Relaxed crystal structures

LaNi3Cu2 (P6/mmm), relaxed in PBEsol:
{"group": "P6/mmm", "cell": {"a": 5.01, "c": 3.907}, "sites": [["La", "1a", 0, 0, 0], ["Ni", "3g", 0.5, 0, 0.5], ["Cu", "2c", "1/3", "2/3", 0]]}

LaAg2Ga3 (P6/mmm), relaxed in r2SCAN:
{"group": "P6/mmm", "cell": {"a": 5.569, "c": 4.418}, "sites": [["La", "1a", 0, 0, 0], ["Ag", "2c", "1/3", "2/3", 0], ["Ga", "3g", 0.5, 0, 0.5]]}
